Relaxed point defects in Cs2W2O7 (P21/c)

Each is one defect in a periodic cell, named by the atoms that it adds and removes. Nearby atoms may have rearranged, and its site needn't be the most stable one. Unless it was free, the lattice is the bulk crystal's, which may come from another functional.

Ba in place of one Cs atom (BaCs15O56W16, charge +1), loosely relaxed in r2SCAN:
88
Lattice="8.0218 0 6.0757 8.112 0 -6.0767 0 15.2982 0" pbc="T T T"
O 8.101 0.014 -6.055
O 8.14 8.679 -5.537
W 7.868 6.715 -4.796
O 8.117 12.745 -4.799
O 8.181 5.008 -4.39
O 6.111 14.599 -4.388
O 10.1 14.612 -4.379
W 8.313 14.431 -4.33
Cs 10.181 10.23 -4.165
Cs 6.147 10.233 -4.148
O 8.104 1.165 -3.579
O 8.098 7.546 -3.045
O 4.112 14.249 -2.501
O 8.077 14.264 -2.483
O 12.184 14.296 -2.473
Cs 6.016 5.011 -1.965
Cs 10.042 4.998 -2.002
O 8.119 10.139 -1.833
O 12.122 10.143 -1.822
O 4.079 10.181 -1.792
O 10.053 0.8 -1.67
W 3.798 0.892 -1.72
O 6.025 0.854 -1.696
W 7.809 0.929 -1.712
W 11.825 0.919 -1.705
O 10.123 8.345 -1.367
O 2.054 8.39 -1.361
O 6.096 8.374 -1.373
O 14.152 8.369 -1.372
O 12.058 2.614 -1.267
W 4.32 8.487 -1.319
W 8.347 8.453 -1.335
W 12.376 8.458 -1.327
O 8.059 2.611 -1.249
O 3.926 2.56 -1.104
Cs 2.091 12.636 -1.101
Cs 6.116 12.59 -1.099
Cs 10.154 12.62 -1.141
Cs 14.188 12.601 -1.114
O 4.01 6.534 -0.563
O 8.036 6.509 -0.536
O 12.064 6.514 -0.538
O 4.026 0.039 0.03
O 8.052 0.094 0.015
O 12.106 0.098 0.016
O 4.091 8.698 0.533
O 8.1 8.697 0.516
O 12.151 8.695 0.525
Ba 1.938 2.193 0.977
Cs 6.021 2.731 1.113
Cs 14.011 2.735 1.081
Cs 10.018 2.759 1.087
O 8.099 12.828 1.229
O 12.115 12.819 1.209
W 3.762 6.732 1.289
O 6.01 6.815 1.35
W 7.792 6.756 1.31
W 11.823 6.752 1.311
O 14.111 6.774 1.343
O 1.991 6.89 1.317
O 4.055 12.8 1.285
O 10.05 6.87 1.351
O 3.927 5.013 1.717
W 4.307 14.485 1.748
W 8.33 14.504 1.724
W 12.35 14.487 1.723
O 6.079 14.613 1.703
O 10.106 14.616 1.693
O 8.056 5.079 1.821
O 12.044 5.064 1.811
Cs 6.109 10.242 1.942
Cs 10.134 10.243 1.929
O 3.905 1.16 2.48
O 8.04 1.175 2.539
O 12.031 1.166 2.531
O 4.019 7.56 3.032
O 12.092 7.631 3.022
O 8.042 7.655 3.017
O 8.07 14.27 3.583
Cs 5.951 5.013 4.112
Cs 10.001 5.003 4.167
O 8.05 10.186 4.308
O 10.043 0.729 4.447
O 5.994 0.887 4.386
W 7.769 0.889 4.358
W 8.298 8.487 4.758
O 8.141 2.523 4.987
O 7.99 6.534 5.496

Ba in place of one Cs atom (BaCs31O112W32, charge -1), relaxed in r2SCAN:
176
Lattice="7.9767 0 12.1519 8.1571 0 -12.1529 0 15.2982 0" pbc="T T T"
O 8.157 8.711 -11.615
W 7.875 6.745 -10.869
O 8.108 12.701 -10.907
O 8.164 5.041 -10.446
W 8.26 14.397 -10.416
O 8.106 1.133 -9.688
O 8.109 7.576 -9.123
O 8.096 14.245 -8.551
Cs 10.059 4.942 -8.067
Cs 6.031 4.988 -8.045
O 8.122 10.158 -7.917
O 6.062 0.827 -7.818
O 10.081 0.827 -7.788
W 7.855 0.908 -7.801
O 10.142 8.374 -7.459
O 6.108 8.38 -7.448
W 8.366 8.477 -7.413
O 8.072 2.606 -7.326
Cs 6.103 12.684 -7.179
Cs 10.137 12.708 -7.184
O 8.06 6.535 -6.611
O 8.068 0.065 -6.077
O 12.099 0.059 -6.071
O 4.088 8.743 -5.555
O 8.124 8.732 -5.564
O 12.148 8.735 -5.557
Cs 5.993 2.637 -5.015
Cs 10.014 2.632 -4.988
O 4.026 12.768 -4.856
O 8.05 12.783 -4.868
O 12.09 12.783 -4.852
W 3.775 6.794 -4.764
W 7.809 6.787 -4.764
W 11.839 6.786 -4.766
O 6.032 6.898 -4.727
O 10.063 6.893 -4.717
W 4.25 14.458 -4.363
O 6.043 14.546 -4.374
O 10.078 14.54 -4.358
O 4.013 5.11 -4.267
O 8.043 5.105 -4.261
O 12.087 5.103 -4.272
W 8.281 14.469 -4.349
W 12.32 14.471 -4.339
Cs 10.146 10.34 -4.151
Cs 6.12 10.335 -4.147
O 3.976 1.139 -3.585
O 7.99 1.109 -3.587
O 12.023 1.109 -3.588
O 4.031 7.671 -3.048
O 8.062 7.669 -3.048
O 12.098 7.661 -3.047
O 4.059 14.245 -2.486
O 8.06 14.237 -2.487
O 12.13 14.246 -2.474
Cs 5.97 4.944 -1.927
Cs 14.05 4.942 -1.928
Cs 1.95 4.96 -1.913
Cs 10.008 4.964 -1.933
O 4.041 10.214 -1.791
O 8.08 10.211 -1.794
O 12.107 10.203 -1.794
O 1.997 0.777 -1.684
O 5.981 0.842 -1.697
O 10.016 0.799 -1.703
W 3.811 0.878 -1.742
W 7.796 0.883 -1.719
W 11.813 0.89 -1.718
O 14.08 0.888 -1.707
O 2.027 8.417 -1.357
O 6.062 8.42 -1.362
O 10.094 8.41 -1.355
O 14.129 8.41 -1.363
W 4.285 8.523 -1.318
W 8.316 8.519 -1.32
W 12.353 8.512 -1.321
O 8.031 2.569 -1.209
O 12.028 2.582 -1.217
O 3.926 2.551 -1.092
Cs 2.029 12.712 -1.105
Cs 6.063 12.694 -1.091
Cs 10.094 12.715 -1.112
Cs 14.124 12.683 -1.111
O 3.978 6.561 -0.562
O 7.999 6.563 -0.554
O 12.043 6.556 -0.554
O 3.955 0.007 0.027
O 12.068 0.012 -0.007
O 8.007 15.293 0
O 16.083 15.296 0.009
O 4.046 8.73 0.534
O 8.065 8.737 0.533
O 12.117 8.729 0.534
Ba 1.91 2.024 0.94
Cs 5.982 2.631 1.119
Cs 9.973 2.626 1.102
Cs 13.977 2.619 1.101
O 8.014 12.741 1.236
O 12.053 12.748 1.222
W 3.729 6.764 1.291
W 7.757 6.782 1.298
W 11.792 6.776 1.298
O 14.072 6.823 1.337
O 1.956 6.904 1.327
O 5.977 6.858 1.341
O 10.017 6.894 1.337
O 3.946 12.743 1.256
O 3.921 5.054 1.734
W 4.204 14.433 1.732
W 8.252 14.434 1.722
W 12.267 14.44 1.72
O 5.994 14.499 1.713
O 10.053 14.503 1.702
O 14.086 14.506 1.711
O 1.922 14.553 1.711
O 8.016 5.096 1.778
O 12.019 5.085 1.777
Cs 2.032 10.314 1.912
Cs 6.063 10.339 1.929
Cs 10.103 10.335 1.912
Cs 14.136 10.312 1.916
O 3.878 1.119 2.449
O 7.963 1.081 2.466
O 11.984 1.084 2.465
O 3.989 7.599 3.027
O 8.009 7.639 3.024
O 12.059 7.628 3.023
O 8.04 14.228 3.595
O 12.078 14.233 3.595
O 3.992 14.262 3.602
Cs 5.928 4.984 4.117
Cs 9.967 4.976 4.124
O 5.946 0.804 4.341
W 7.748 0.878 4.332
W 11.781 0.881 4.334
O 3.987 10.173 4.25
O 8.026 10.192 4.261
O 12.072 10.185 4.256
O 9.986 0.804 4.36
W 3.724 0.893 4.361
O 6.011 8.389 4.705
O 10.049 8.398 4.7
W 4.234 8.489 4.745
W 8.271 8.506 4.747
W 12.309 8.499 4.747
O 3.96 2.596 4.812
O 7.976 2.575 4.811
O 12.019 2.577 4.813
Cs 6.013 12.71 4.98
Cs 10.053 12.697 4.968
O 3.92 6.544 5.537
O 7.964 6.557 5.536
O 11.994 6.553 5.537
O 7.966 0.034 6.08
O 12.007 0.034 6.073
O 8.028 8.745 6.597
Cs 9.932 2.641 7.139
Cs 5.889 2.615 7.154
O 7.971 12.776 7.321
W 7.719 6.795 7.386
O 5.942 6.898 7.425
O 9.975 6.904 7.429
W 8.19 14.472 7.795
O 9.987 14.547 7.798
O 5.962 14.554 7.789
O 7.963 5.112 7.886
Cs 6.021 10.33 8.005
Cs 10.056 10.327 8.011
O 7.932 1.141 8.576
O 7.974 7.677 9.1
O 7.975 14.265 9.682
W 7.715 0.877 10.421
O 7.979 10.212 10.375
W 8.226 8.516 10.833
O 8.058 2.527 11.062
O 7.922 6.555 11.578

Ba in place of one Cs atom (BaCs15O56W16, charge +1), loosely relaxed in HSE06:
88
Lattice="8.0218 0 6.0757 8.112 0 -6.0767 0 15.2982 0" pbc="T T T"
O 8.099 0.008 -6.057
O 8.143 8.675 -5.54
W 7.864 6.73 -4.796
O 8.115 12.762 -4.795
O 8.185 5.032 -4.391
O 6.104 14.604 -4.395
O 10.092 14.612 -4.381
W 8.314 14.442 -4.329
Cs 10.186 10.226 -4.167
Cs 6.148 10.227 -4.149
O 8.104 1.161 -3.577
O 8.098 7.551 -3.047
O 4.115 14.252 -2.501
O 8.075 14.266 -2.485
O 12.185 14.299 -2.474
Cs 6.015 5.019 -1.969
Cs 10.038 5.01 -1.989
O 8.117 10.12 -1.834
O 12.12 10.123 -1.818
O 4.076 10.164 -1.789
O 6.03 0.845 -1.689
O 10.057 0.794 -1.665
W 3.795 0.881 -1.718
W 7.804 0.917 -1.714
W 11.82 0.905 -1.708
O 10.118 8.34 -1.373
O 2.048 8.387 -1.366
O 6.091 8.371 -1.378
O 14.146 8.364 -1.376
O 8.062 2.591 -1.254
O 12.059 2.592 -1.273
W 8.352 8.443 -1.337
W 12.379 8.447 -1.328
W 4.325 8.479 -1.322
O 3.929 2.541 -1.102
Cs 2.095 12.631 -1.102
Cs 6.118 12.58 -1.096
Cs 10.156 12.61 -1.149
Cs 14.191 12.589 -1.123
O 4.008 6.541 -0.563
O 8.032 6.515 -0.536
O 12.063 6.519 -0.537
O 4.027 0.036 0.031
O 8.054 0.091 0.015
O 12.102 0.096 0.016
O 4.094 8.696 0.529
O 8.102 8.695 0.512
O 12.153 8.692 0.523
Ba 1.931 2.179 0.982
Cs 6.023 2.733 1.12
Cs 14.007 2.74 1.082
Cs 10.015 2.768 1.094
O 8.101 12.847 1.238
O 12.111 12.839 1.212
W 3.76 6.748 1.288
W 7.789 6.768 1.308
W 11.817 6.764 1.311
O 14.118 6.783 1.345
O 1.998 6.894 1.319
O 4.051 12.819 1.29
O 6.016 6.822 1.352
O 10.054 6.877 1.352
O 3.931 5.038 1.717
W 4.312 14.495 1.748
W 8.334 14.516 1.727
W 12.353 14.498 1.726
O 6.074 14.616 1.7
O 10.101 14.622 1.692
O 8.059 5.101 1.817
O 12.048 5.085 1.805
Cs 6.112 10.238 1.945
Cs 10.135 10.234 1.93
O 3.898 1.154 2.478
O 8.04 1.169 2.544
O 12.029 1.161 2.536
O 4.019 7.563 3.03
O 12.092 7.634 3.021
O 8.04 7.656 3.016
O 8.073 14.275 3.585
Cs 5.949 5.019 4.115
Cs 10 5.01 4.148
O 8.046 10.168 4.312
O 6 0.877 4.392
W 7.766 0.88 4.362
O 10.05 0.723 4.454
W 8.302 8.477 4.754
O 8.145 2.507 4.986
O 7.99 6.538 5.496

Ba in place of one Cs atom (BaCs15O56W16, atomic moments summing to 0.9 μB), loosely relaxed in HSE06:
88
Lattice="8.0218 0 6.0757 8.112 0 -6.0767 0 15.2982 0" pbc="T T T"
O 8.161 8.701 -5.535
W 7.861 6.757 -4.788
O 8.039 12.732 -4.796
O 8.145 5.062 -4.371
O 6.058 14.566 -4.39
O 9.994 14.593 -4.38
W 8.188 14.421 -4.324
Cs 6.152 10.28 -4.15
Cs 10.196 10.286 -4.17
O 8.027 1.146 -3.596
O 4.078 7.65 -3.051
O 8.107 7.575 -3.045
O 4.112 14.252 -2.48
O 8.036 14.26 -2.464
O 12.143 14.301 -2.456
Cs 6.029 4.988 -1.951
Cs 10.049 4.967 -2.014
O 8.127 10.141 -1.838
O 4.093 10.177 -1.79
O 12.132 10.156 -1.809
O 6.017 0.847 -1.679
O 10.016 0.826 -1.702
W 3.836 0.872 -1.728
W 7.824 0.919 -1.706
W 11.81 0.909 -1.701
O 2.064 8.409 -1.36
O 6.106 8.385 -1.373
O 10.132 8.366 -1.376
O 14.156 8.392 -1.364
O 12.049 2.608 -1.288
W 4.339 8.494 -1.322
W 8.366 8.467 -1.335
W 12.388 8.479 -1.324
O 8.04 2.605 -1.239
O 3.949 2.541 -1.104
Cs 6.077 12.648 -1.08
Cs 2.062 12.73 -1.081
Cs 10.108 12.675 -1.149
Cs 14.146 12.651 -1.116
O 4.024 6.558 -0.556
O 8.055 6.534 -0.53
O 12.069 6.543 -0.537
O 4 0.016 0.042
O 16.075 0.015 0.007
O 8.045 0.065 0.022
O 12.058 0.097 0.009
O 4.104 8.721 0.53
O 8.123 8.723 0.511
O 12.151 8.718 0.527
Ba 1.898 1.995 0.937
Cs 5.988 2.681 1.128
Cs 9.993 2.71 1.098
Cs 13.985 2.677 1.076
O 12.057 12.803 1.2
W 3.777 6.777 1.297
W 7.81 6.79 1.314
W 11.828 6.785 1.311
O 14.114 6.833 1.342
O 2.011 6.888 1.33
O 3.981 12.797 1.313
O 8.066 12.813 1.252
O 6.04 6.871 1.351
O 10.064 6.896 1.358
O 4.001 5.085 1.749
W 8.294 14.496 1.722
W 12.262 14.474 1.714
O 6.034 14.559 1.723
O 10.087 14.577 1.724
O 8.063 5.123 1.831
O 12.059 5.107 1.806
W 4.26 14.483 1.756
Cs 6.127 10.278 1.946
Cs 10.146 10.309 1.941
O 3.865 1.128 2.453
O 8.005 1.138 2.512
O 12.008 1.149 2.515
O 4.032 7.612 3.03
O 8.057 7.681 3.022
O 8.057 14.274 3.609
Cs 5.964 4.998 4.131
Cs 10.014 4.973 4.194
O 8.059 10.187 4.315
O 10.065 0.74 4.447
O 5.971 0.885 4.36
W 7.748 0.863 4.35
W 8.318 8.498 4.76
O 8.123 2.507 4.95
O 7.999 6.56 5.504

Ba in place of one Cs atom (BaCs15O56W16, charge -1), loosely relaxed in HSE06:
88
Lattice="8.0218 0 6.0757 8.112 0 -6.0767 0 15.2982 0" pbc="T T T"
O 8.162 8.702 -5.536
W 7.862 6.756 -4.79
O 8.023 12.721 -4.785
O 8.148 5.065 -4.37
O 6.043 14.534 -4.367
O 9.987 14.569 -4.369
W 8.141 14.425 -4.323
Cs 6.148 10.331 -4.159
Cs 10.194 10.335 -4.179
O 8.019 1.138 -3.621
O 4.08 7.648 -3.053
O 8.111 7.568 -3.046
O 4.108 14.263 -2.454
O 8.044 14.278 -2.444
O 12.146 14.308 -2.437
Cs 10.054 4.923 -2.01
Cs 6.031 4.934 -1.946
O 8.132 10.132 -1.853
O 4.101 10.173 -1.8
O 12.134 10.151 -1.816
W 3.881 0.875 -1.724
O 6.025 0.876 -1.695
W 7.869 0.925 -1.705
O 10.026 0.851 -1.711
W 11.85 0.914 -1.695
O 2.068 8.409 -1.36
O 6.111 8.379 -1.378
O 10.136 8.359 -1.377
O 14.16 8.39 -1.366
O 12.071 2.625 -1.289
W 4.344 8.492 -1.325
W 8.369 8.464 -1.339
W 12.392 8.477 -1.326
O 8.057 2.627 -1.245
O 3.962 2.559 -1.105
Cs 6.068 12.727 -1.078
Cs 10.097 12.749 -1.144
Cs 14.141 12.727 -1.101
Cs 2.051 12.807 -1.066
O 4.029 6.556 -0.557
O 8.057 6.53 -0.53
O 12.075 6.541 -0.539
O 4.006 0.012 0.042
O 16.065 0.01 0.008
O 8.043 0.068 0.022
O 12.053 0.096 0.013
O 4.109 8.724 0.526
O 8.122 8.726 0.506
O 12.153 8.72 0.524
Ba 1.9 1.926 0.927
Cs 5.985 2.612 1.115
Cs 9.993 2.641 1.093
Cs 13.989 2.605 1.083
O 12.033 12.787 1.21
W 3.781 6.778 1.296
W 7.813 6.791 1.313
W 11.829 6.784 1.31
O 14.115 6.831 1.341
O 2.015 6.889 1.326
O 3.961 12.777 1.323
O 8.04 12.795 1.255
O 6.043 6.873 1.35
O 10.065 6.902 1.351
O 6.015 14.536 1.735
W 8.248 14.492 1.719
W 12.209 14.473 1.717
O 10.07 14.552 1.734
O 4.009 5.091 1.754
O 8.068 5.128 1.838
O 12.056 5.108 1.807
W 4.218 14.476 1.757
Cs 6.126 10.331 1.943
Cs 10.145 10.357 1.936
O 3.864 1.118 2.438
O 7.994 1.128 2.495
O 11.996 1.135 2.496
O 4.035 7.612 3.027
O 8.062 7.688 3.019
O 8.061 14.281 3.629
Cs 5.972 4.943 4.137
Cs 10.02 4.92 4.199
O 8.061 10.186 4.314
O 10.072 0.769 4.438
O 5.984 0.896 4.354
W 7.783 0.864 4.353
W 8.322 8.499 4.758
O 8.128 2.525 4.95
O 8.004 6.558 5.501
